Relaxed surfaces of Sc2CoMn3 (P63/mmc)

Miller indices refer to the conventional cell with roughly a = 4.8 Å, c = 8.1 Å. A slab's termination, or an adsorbate's site, needn't be the most stable one. Unless it was free, the lattice is the bulk crystal's, which may come from another functional.

A (0001) slab (8 Co, 24 Mn and 16 Sc atoms), relaxed in PBEsol:
48
Lattice="4.6924 0 0 0 8.1275 0 0 0 31.4741" pbc="T T F"
Co 0 8.1 7.883
Sc 2.346 1.417 7.99
Sc 0 5.353 8.045
Mn 0 1.522 9.48
Mn 1.287 7.386 9.52
Mn 3.405 7.386 9.52
Mn 1.187 3.398 9.563
Mn 3.505 3.398 9.563
Mn 2.346 5.339 9.566
Sc 2.346 1.356 11.045
Sc 0 5.409 11.074
Co 0 8.122 11.537
Co 2.346 4.064 11.652
Sc 0 2.703 12.139
Sc 2.346 6.77 12.137
Mn 1.195 0.691 13.647
Mn 3.497 0.691 13.647
Mn 2.346 2.673 13.675
Mn 1.15 4.752 13.685
Mn 3.542 4.752 13.685
Mn 0 6.746 13.655
Sc 0 2.703 15.211
Sc 2.346 6.778 15.202
Co 0 8.126 15.722
Co 2.346 4.066 15.752
Sc 2.346 1.36 16.264
Sc 0 5.413 16.272
Mn 0 1.391 17.799
Mn 1.151 3.373 17.827
Mn 3.541 3.373 17.827
Mn 2.346 5.445 17.819
Mn 1.196 7.439 17.789
Mn 3.496 7.439 17.789
Sc 2.346 1.36 19.335
Sc 0 5.421 19.337
Co 0 0 19.822
Co 2.346 4.069 19.937
Sc 0 2.708 20.429
Sc 2.346 6.783 20.401
Mn 1.159 0.666 21.911
Mn 3.534 0.666 21.911
Mn 0 6.852 21.908
Mn 2.346 2.542 21.994
Mn 1.059 4.805 21.954
Mn 3.633 4.805 21.954
Sc 2.346 6.838 23.429
Sc 0 2.647 23.484
Co 2.346 4.091 23.591

A (10-12) slab (8 Co, 24 Mn and 16 Sc atoms), relaxed in PBEsol:
48
Lattice="4.6924 0 0 0 11.6074 0 0 0 26.2836" pbc="T T F"
Sc 0 3.712 7.517
Mn 1.257 1.187 8.005
Mn 3.436 1.187 8.005
Sc 2.346 10.314 8.049
Mn 0 6.358 8.566
Co 2.346 3.084 8.885
Co 0 8.901 8.906
Mn 0 11.455 9.197
Sc 2.346 7.584 9.301
Mn 1.215 5.068 9.685
Mn 3.477 5.068 9.685
Sc 0 2.556 10.174
Sc 2.346 0.794 10.421
Mn 1.202 9.896 10.681
Mn 3.491 9.896 10.681
Sc 0 7.367 11.077
Mn 2.346 3.592 11.294
Co 0 0.232 11.715
Co 2.346 6.033 11.68
Mn 2.346 8.503 12.105
Sc 0 4.718 12.271
Mn 1.192 2.192 12.685
Mn 3.5 2.192 12.685
Sc 2.346 11.254 13.057
Sc 0 9.567 13.227
Mn 1.154 7.022 13.598
Mn 3.539 7.022 13.598
Sc 2.346 4.495 14.012
Mn 0 0.71 14.179
Co 0 3.18 14.604
Co 2.346 8.982 14.569
Mn 0 5.622 14.989
Sc 2.346 1.846 15.207
Mn 1.145 10.925 15.603
Mn 3.548 10.925 15.603
Sc 0 8.419 15.863
Sc 2.346 6.657 16.11
Mn 1.131 4.145 16.598
Mn 3.562 4.145 16.598
Sc 0 1.629 16.983
Mn 2.346 9.366 17.087
Co 2.346 0.312 17.378
Co 0 6.129 17.398
Mn 2.346 2.855 17.717
Sc 0 10.506 18.235
Mn 1.09 8.026 18.278
Mn 3.603 8.026 18.278
Sc 2.346 5.501 18.767
